Relaxed structures from a DFT study of Si on As's site at the As core of the 90° Shockley partial in GaAs (F-43m)

They can include metastable forms and reference structures, such as a clean host or a free molecule. Learned potentials proposed many of the starting structures, and made any amorphous part.

The defect in the dipole's cell (As287Ga288Si, charge -3), relaxed in r2SCAN:
576
Lattice="19.6274 -19.6999 0.0151 21.968 19.6999 -0.0305 0 0 16.0337" pbc="T T T"
Ga 22.716 -15.993 0.012
As 22.622 -13.535 0.01
Ga 17.994 -12.712 0.011
Ga 24.904 -12.67 0.004
As 10.979 -10.252 0.016
As 17.969 -10.249 0.01
As 24.881 -10.228 0.005
Ga 20.289 -9.431 0.011
As 20.329 -6.973 0.015
As 27.21 -6.976 0.008
Ga 29.518 -6.177 0.021
Ga 8.593 -6.115 0.016
Ga 15.702 -6.139 0.006
Ga 22.65 -6.144 0.014
As 8.5 -3.657 0.018
As 15.831 -3.683 0.003
As 22.778 -3.688 0.019
As 29.571 -3.73 0.014
Ga 3.809 -2.864 0.012
Ga 18.194 -2.868 0.015
Ga 25.11 -2.857 0.019
As 18.535 -0.425 0.017
Ga 1.11 0.416 0.022
Ga 20.867 0.413 0.016
As 35.44 2.816 -0.015
As 21.149 2.866 0.011
As 14.356 3.002 -0.002
Ga 30.601 3.615 0.041
Ga 23.49 3.694 0.014
Ga 16.641 3.751 0.009
As 30.601 6.107 0.011
As 16.711 6.184 0.008
As 23.589 6.155 0.007
Ga 19.005 6.991 0.003
Ga 25.924 6.964 0.01
Ga 32.938 6.953 -0.012
As 12.131 9.419 -0.007
As 19.024 9.437 -0.001
As 25.949 9.431 0
Ga 14.438 10.19 0.007
Ga 21.321 10.264 -0.006
Ga 28.274 10.257 0.006
As 14.417 12.613 0.026
As 21.281 12.718 -0.015
As 28.246 12.725 -0.009
Ga 23.582 13.544 -0.015
As 23.474 15.999 -0.026
Ga 31.898 -3.021 0.137
As 3.452 -0.413 0.08
Ga 7.908 0.402 0.06
Ga 13.877 0.622 0.28
As 32.474 -0.628 0.536
Ga 11.636 0.615 1.311
As 34.718 -0.626 1.724
Ga 12.175 -6.05 1.944
As 12.237 -3.566 1.855
As 10.965 2.936 1.901
As 16.975 -16.821 2.007
Ga 19.275 -15.987 2.015
As 19.168 -13.532 2.013
As 26.045 -13.499 1.993
Ga 14.466 -12.746 2.012
Ga 21.473 -12.709 2.013
As 14.466 -10.26 2.008
As 21.444 -10.254 2.012
As 28.306 -10.246 1.995
Ga 30.612 -9.48 2.009
Ga 9.816 -9.393 2.026
Ga 16.799 -9.432 2.017
Ga 23.747 -9.417 2.014
As 30.601 -7.058 2.022
As 16.842 -6.963 2.024
As 23.784 -6.967 2.016
As 9.827 -6.897 2.015
Ga 19.182 -6.149 2.021
Ga 26.094 -6.142 2.014
As 5.024 -3.668 2.025
As 19.314 -3.691 2.029
As 26.21 -3.691 2.022
Ga 35.123 -3.038 1.97
Ga 21.659 -2.856 2.022
Ga 28.537 -2.887 2.045
Ga 14.681 -2.809 1.985
As 21.994 -0.411 2.016
As 28.861 -0.438 2.015
Ga 17.494 0.408 2.041
Ga 24.376 0.408 1.993
Ga 39.275 0.423 1.971
As 4.236 2.876 2.001
As 17.718 2.866 2.011
As 24.654 2.864 2.007
Ga 27.042 3.641 2.02
Ga 34.144 3.568 1.987
Ga 20.026 3.694 2.015
Ga 6.489 3.761 1.964
Ga 13.209 3.824 1.975
As 27.096 6.123 2.006
As 34.104 6.076 1.985
As 13.269 6.241 2.006
As 20.131 6.151 2.007
Ga 29.443 6.933 2.032
Ga 8.703 7.025 1.95
Ga 15.576 6.985 2.013
Ga 22.443 6.98 2.009
As 15.582 9.417 2.021
As 22.474 9.441 2.001
As 29.463 9.428 2.008
Ga 17.87 10.242 2.004
Ga 24.79 10.267 2.001
As 17.83 12.687 1.995
As 24.761 12.731 1.993
Ga 20.113 13.524 1.989
Ga 27.078 13.569 1.998
As 20.005 15.975 1.973
Ga 22.281 16.816 1.976
As 21.965 19.273 1.985
Ga 32.908 -6.334 2.064
As 32.9 -3.933 2.131
Ga 7.343 -2.789 2.064
As 15.202 -0.399 2.065
Ga 4.649 0.427 2.068
As 31.721 2.791 2.082
As 7.033 -0.334 2.206
Ga 31.206 0.375 2.315
As 11.749 -0.36 3.637
Ga 11.188 -2.749 3.915
As 38.085 -0.431 3.914
Ga 35.682 0.388 3.859
Ga 9.855 3.811 3.929
As 9.845 6.241 3.946
As 20.437 -16.822 4.017
Ga 22.726 -15.99 4.023
As 15.67 -13.55 4.012
As 22.62 -13.538 4.017
Ga 17.99 -12.722 4.015
Ga 24.911 -12.706 4.012
As 10.98 -10.266 4.023
As 17.97 -10.26 4.015
As 24.873 -10.26 4.015
Ga 13.299 -9.391 4.004
Ga 20.29 -9.437 4.016
Ga 27.169 -9.444 4.006
As 20.334 -6.98 4.018
As 27.175 -7.012 4.02
As 13.321 -6.899 3.984
Ga 29.474 -6.235 4.025
Ga 15.677 -6.11 4.024
Ga 22.652 -6.143 4.019
Ga 8.671 -6.002 4.025
As 36.234 -3.768 4.013
As 22.783 -3.691 4.02
As 15.774 -3.644 4.035
As 8.697 -3.493 4.031
Ga 3.782 -2.876 4.016
Ga 18.159 -2.852 4.026
Ga 25.111 -2.858 4.031
As 3.445 -0.42 4.019
As 25.433 -0.417 4.025
Ga 1.125 0.42 3.998
Ga 20.861 0.413 4.033
As 35.4 2.842 3.981
As 14.283 2.87 3.962
As 21.16 2.866 4.013
As 7.571 3.003 3.993
Ga 16.582 3.68 4.008
Ga 23.503 3.689 4.013
Ga 37.731 3.684 3.973
As 16.684 6.134 4.014
As 23.602 6.157 4.007
Ga 32.935 6.934 4
Ga 12.137 7.028 4.006
Ga 18.985 6.959 4.01
Ga 25.937 6.976 4.006
As 19.012 9.411 4.004
As 12.129 9.452 4.011
As 25.972 9.452 3.999
Ga 14.441 10.203 4.034
Ga 21.31 10.248 4.004
Ga 28.302 10.297 4.004
As 21.271 12.704 3.995
As 28.306 12.784 3.995
Ga 16.682 13.487 4.005
Ga 23.571 13.531 3.993
As 23.456 15.986 3.983
Ga 18.845 16.818 3.97
As 29.523 -3.824 4.051
Ga 31.805 -3.012 4.11
As 18.51 -0.409 4.084
Ga 27.812 0.335 4.112
Ga 14.048 0.396 4.052
As 28.168 2.81 4.05
Ga 30.578 3.579 4.108
As 30.6 6.082 4.056
As 14.418 12.624 4.061
Ga 8.071 0.615 4.292
As 31.43 -0.679 4.43
Ga 10.308 0.606 5.331
As 34.838 -0.475 5.943
Ga 39.244 0.411 5.933
As 10.939 2.928 5.909
As 16.95 -16.829 6.013
Ga 19.259 -16 6.019
As 19.158 -13.541 6.022
As 26.044 -13.496 6.029
Ga 14.492 -12.716 6.016
Ga 21.465 -12.718 6.023
As 21.435 -10.262 6.023
As 14.478 -10.243 6.005
As 28.311 -10.247 6.007
Ga 30.612 -9.457 6.029
Ga 9.814 -9.398 6.026
Ga 16.808 -9.429 6.017
Ga 23.738 -9.425 6.016
As 16.85 -6.968 6.013
As 23.769 -6.977 6.025
As 30.603 -7.034 6.036
As 9.825 -6.903 6.026
Ga 19.185 -6.155 6.019
Ga 26.077 -6.153 6.025
Ga 12.171 -6.054 6.008
As 5 -3.699 6.011
As 19.313 -3.701 6.016
As 26.181 -3.713 6.04
As 12.224 -3.565 6.007
Ga 21.653 -2.867 6.018
Ga 35.079 -2.933 6.007
Ga 7.304 -2.81 6.013
Ga 28.469 -2.828 6.026
As 21.967 -0.421 6.023
Ga 24.296 0.416 6.014
As 4.232 2.881 6.014
As 17.697 2.859 6.018
As 24.631 2.869 6.023
Ga 13.232 3.718 5.975
Ga 20.019 3.679 6.013
Ga 27.003 3.681 6.033
Ga 34.2 3.654 6.025
Ga 6.496 3.764 6.021
As 20.127 6.141 6.013
As 34.143 6.131 6.004
As 13.257 6.166 5.993
As 27.079 6.152 6.019
Ga 8.709 7.017 5.967
Ga 15.558 6.959 6.019
Ga 22.443 6.967 6.01
Ga 29.425 6.959 6.036
As 15.576 9.398 6.033
As 22.472 9.428 6.005
As 29.456 9.444 6.014
Ga 17.869 10.224 6.008
Ga 24.787 10.252 6.003
As 17.836 12.668 6
As 24.752 12.713 5.995
Ga 20.113 13.529 5.996
Ga 27.066 13.545 5.993
As 20.006 15.986 5.981
Ga 22.285 16.826 5.986
As 21.979 19.286 5.969
Ga 32.9 -6.263 6.078
As 32.866 -3.844 6.128
Ga 14.636 -2.782 6.062
As 28.979 -0.464 6.084
As 6.752 -0.399 6.095
Ga 4.473 0.417 6.055
Ga 17.316 0.415 6.08
As 31.885 2.774 6.114
As 14.921 -0.332 6.203
Ga 32.534 0.357 6.289
As 10.198 -0.384 7.639
Ga 10.812 -2.773 7.914
Ga 27.659 0.347 7.922
Ga 35.937 0.379 7.912
Ga 9.871 3.778 7.929
As 20.428 -16.825 8.025
Ga 22.717 -15.994 8.028
As 15.673 -13.536 8.025
As 22.622 -13.537 8.026
Ga 17.991 -12.714 8.028
Ga 24.903 -12.672 8.02
As 10.973 -10.262 8.033
As 17.964 -10.254 8.027
As 24.878 -10.231 8.022
Ga 13.305 -9.423 8.013
Ga 20.283 -9.436 8.027
Ga 27.182 -9.422 8.01
As 20.316 -6.981 8.03
As 27.201 -6.983 8.025
As 13.349 -6.947 7.991
Ga 22.633 -6.153 8.029
Ga 29.505 -6.18 8.039
Ga 8.594 -6.116 8.032
Ga 15.698 -6.143 8.02
As 36.229 -3.792 7.994
As 8.502 -3.658 8.033
As 15.825 -3.687 8.017
As 22.743 -3.703 8.035
As 29.542 -3.743 8.035
Ga 3.811 -2.865 8.027
Ga 18.187 -2.874 8.025
Ga 25.06 -2.864 8.027
As 18.521 -0.43 8.025
As 25.312 -0.422 8.05
As 38.239 -0.44 7.981
Ga 1.115 0.415 8.036
Ga 20.845 0.413 8.015
As 28.135 2.811 8.029
As 35.434 2.819 8.013
As 7.628 2.883 8.001
As 21.145 2.863 8.024
As 14.359 3 8.012
Ga 16.644 3.746 8.022
Ga 23.485 3.691 8.025
Ga 37.736 3.702 8
As 30.589 6.074 8.028
As 9.841 6.211 7.965
As 16.714 6.18 8.023
As 23.588 6.153 8.021
Ga 32.921 6.938 8.007
Ga 12.139 6.99 7.994
Ga 19.009 6.986 8.018
Ga 25.921 6.969 8.025
As 12.133 9.418 8.002
As 19.026 9.433 8.015
As 25.948 9.434 8.015
Ga 14.432 10.213 8.035
Ga 21.324 10.261 8.009
Ga 28.275 10.256 8.02
As 21.283 12.715 8
As 28.246 12.724 8.006
Ga 16.683 13.472 7.999
Ga 23.584 13.541 8
As 23.477 15.997 7.989
Ga 18.846 16.796 7.992
As 3.456 -0.413 8.095
Ga 7.909 0.402 8.075
Ga 30.549 3.564 8.075
As 14.403 12.645 8.068
Ga 31.846 -2.999 8.187
Ga 13.883 0.619 8.293
As 32.317 -0.602 8.62
Ga 11.64 0.613 9.324
As 34.653 -0.601 9.739
As 12.237 -3.567 9.871
As 10.967 2.935 9.916
As 16.978 -16.82 10.022
Ga 19.277 -15.987 10.03
As 19.167 -13.533 10.029
As 26.045 -13.501 10.008
Ga 14.457 -12.752 10.029
Ga 21.471 -12.713 10.029
As 14.46 -10.266 10.025
As 21.437 -10.259 10.028
As 28.306 -10.252 10.009
Ga 30.618 -9.495 10.019
Ga 9.813 -9.394 10.041
Ga 16.793 -9.437 10.033
Ga 23.74 -9.426 10.029
As 30.605 -7.077 10.024
As 16.833 -6.969 10.041
As 23.768 -6.979 10.03
As 9.826 -6.898 10.031
Ga 19.17 -6.157 10.037
Ga 26.075 -6.16 10.027
Ga 12.174 -6.051 9.96
As 5.027 -3.668 10.04
As 19.291 -3.699 10.048
As 26.162 -3.712 10.026
Ga 35.079 -3.008 9.996
Ga 21.628 -2.864 10.04
Ga 28.472 -2.904 10.042
Ga 14.681 -2.811 10.002
As 28.715 -0.454 9.963
Ga 24.219 0.426 10.035
Ga 39.297 0.426 9.988
As 4.236 2.874 10.017
As 17.718 2.861 10.028
As 24.624 2.869 10.035
Ga 34.119 3.556 10.009
Ga 20.025 3.689 10.032
Ga 27.012 3.667 10.036
Ga 6.489 3.759 9.979
Ga 13.212 3.823 9.99
As 20.132 6.147 10.024
As 27.082 6.142 10.032
As 34.093 6.067 10.003
As 13.27 6.24 10.02
Ga 29.437 6.929 10.042
Ga 8.703 7.021 9.966
Ga 15.578 6.982 10.027
Ga 22.444 6.979 10.024
As 15.584 9.415 10.033
As 22.475 9.44 10.017
As 29.462 9.425 10.023
Ga 17.873 10.24 10.02
Ga 24.79 10.269 10.017
As 17.834 12.684 10.011
As 24.762 12.731 10.008
Ga 20.117 13.52 10.005
Ga 27.08 13.569 10.013
As 20.013 15.971 9.991
Ga 22.288 16.813 9.992
As 21.98 19.272 10.001
Ga 32.888 -6.276 10.108
Ga 7.345 -2.789 10.08
As 15.203 -0.401 10.083
As 21.887 -0.414 10.057
Ga 4.652 0.426 10.083
Ga 17.495 0.404 10.059
As 31.693 2.748 10.107
As 32.836 -3.861 10.216
As 7.035 -0.334 10.222
Ga 31.008 0.348 10.481
As 11.75 -0.359 11.654
Ga 35.706 0.393 11.84
Ga 11.188 -2.748 11.932
As 38.103 -0.43 11.922
Ga 9.856 3.808 11.946
As 20.437 -16.824 12.033
Ga 22.726 -15.993 12.039
As 15.671 -13.547 12.027
As 22.616 -13.543 12.033
Ga 17.99 -12.722 12.031
Ga 24.907 -12.717 12.028
As 10.977 -10.264 12.039
As 17.968 -10.261 12.032
As 24.864 -10.273 12.03
Ga 27.159 -9.469 12.02
Ga 13.298 -9.391 12.021
Ga 20.287 -9.44 12.033
As 20.326 -6.984 12.035
As 27.156 -7.043 12.029
As 13.318 -6.9 12.002
Ga 29.465 -6.315 12.026
Ga 22.642 -6.151 12.034
Ga 15.675 -6.112 12.043
Ga 8.671 -6.001 12.042
As 29.467 -3.918 12.016
As 36.233 -3.761 12.013
As 22.757 -3.699 12.036
As 8.698 -3.492 12.048
Ga 3.787 -2.877 12.033
Ga 25.078 -2.872 12.031
As 3.452 -0.421 12.036
As 25.329 -0.421 12.027
Ga 1.135 0.42 12.014
Ga 27.656 0.362 11.969
As 35.407 2.845 11.99
As 14.283 2.87 11.98
As 21.149 2.868 12.041
As 7.572 3.002 12.009
Ga 16.583 3.676 12.025
Ga 23.488 3.701 12.036
Ga 37.734 3.689 11.985
As 16.685 6.129 12.027
As 9.846 6.238 11.962
As 23.596 6.165 12.03
Ga 32.932 6.937 12.016
Ga 12.138 7.024 12.023
Ga 18.986 6.955 12.026
Ga 25.93 6.989 12.029
As 12.13 9.447 12.027
As 19.015 9.408 12.019
As 25.969 9.461 12.021
Ga 14.442 10.199 12.042
Ga 21.312 10.246 12.02
Ga 28.302 10.299 12.019
As 21.275 12.701 12.01
As 28.306 12.786 12.011
Ga 16.684 13.493 12.016
Ga 23.574 13.53 12.01
As 23.462 15.985 11.999
Ga 18.848 16.818 11.98
As 15.769 -3.645 12.057
Ga 18.152 -2.855 12.052
As 18.485 -0.41 12.121
Ga 14.049 0.396 12.071
Ga 20.824 0.418 12.088
As 28.154 2.81 12.053
Ga 30.589 3.586 12.124
As 30.593 6.087 12.072
As 14.423 12.622 12.066
Ga 31.659 -2.944 12.203
Ga 8.071 0.614 12.31
Si 31.127 -0.639 12.71
Ga 10.308 0.604 13.349
As 28.921 -0.607 13.811
As 34.822 -0.471 13.901
Ga 39.256 0.414 13.94
As 10.938 2.928 13.927
As 16.953 -16.827 14.025
Ga 19.261 -15.999 14.034
As 19.158 -13.541 14.038
As 26.043 -13.499 14.046
Ga 14.5 -12.706 14.031
Ga 21.465 -12.721 14.04
As 21.432 -10.265 14.04
As 28.31 -10.253 14.024
As 14.483 -10.234 14.022
Ga 30.613 -9.469 14.049
Ga 9.815 -9.394 14.042
Ga 16.813 -9.424 14.035
Ga 23.734 -9.434 14.033
As 16.853 -6.964 14.032
As 23.76 -6.987 14.039
As 9.825 -6.9 14.044
Ga 19.189 -6.152 14.039
Ga 26.069 -6.185 14.037
Ga 12.171 -6.052 14.026
As 5.001 -3.699 14.03
As 19.317 -3.698 14.04
As 26.142 -3.744 14.042
As 12.223 -3.565 14.026
Ga 28.447 -2.996 13.998
Ga 21.659 -2.864 14.046
Ga 35.07 -2.933 13.999
Ga 7.305 -2.809 14.031
As 4.231 2.88 14.032
As 17.693 2.861 14.041
As 24.628 2.876 14.042
Ga 13.23 3.718 13.993
Ga 20.015 3.683 14.039
Ga 26.998 3.68 14.03
Ga 34.22 3.674 14.034
Ga 6.495 3.762 14.039
As 20.124 6.144 14.034
As 34.154 6.147 14.017
As 13.256 6.166 14.013
As 27.081 6.152 14.035
Ga 8.709 7.012 13.985
Ga 15.559 6.952 14.03
Ga 22.439 6.972 14.033
Ga 29.425 6.968 14.049
As 15.58 9.388 14.038
As 22.471 9.432 14.026
As 29.455 9.45 14.031
Ga 17.871 10.222 14.021
Ga 24.786 10.257 14.025
As 17.84 12.666 14.009
As 24.752 12.716 14.015
Ga 20.116 13.528 14.01
Ga 27.067 13.546 14.011
As 20.012 15.984 13.989
Ga 22.29 16.825 13.999
As 21.986 19.286 13.983
As 30.606 -7.046 14.052
Ga 32.906 -6.282 14.08
As 32.863 -3.866 14.106
Ga 14.634 -2.782 14.083
As 6.752 -0.399 14.114
As 21.981 -0.418 14.06
Ga 4.473 0.417 14.074
Ga 17.306 0.417 14.115
Ga 24.313 0.424 14.057
As 31.915 2.803 14.131
As 14.913 -0.331 14.229
Ga 32.528 0.364 14.303
As 10.197 -0.384 15.657
Ga 10.811 -2.773 15.933
Ga 35.928 0.369 15.889
Ga 9.87 3.778 15.947
As 20.427 -16.824 16.043
As 15.676 -13.535 16.04
Ga 13.311 -9.416 16.03
Ga 27.186 -9.419 16.028
As 13.353 -6.941 16.009
As 36.238 -3.796 15.982
As 25.518 -0.418 15.998
As 38.238 -0.439 15.978
Ga 27.939 0.373 15.954
As 28.198 2.836 16.009
As 7.627 2.883 16.019
Ga 37.741 3.701 16.014
As 9.839 6.211 15.984
Ga 12.137 6.991 16.015
Ga 16.688 13.466 16.006
Ga 18.853 16.797 15.995
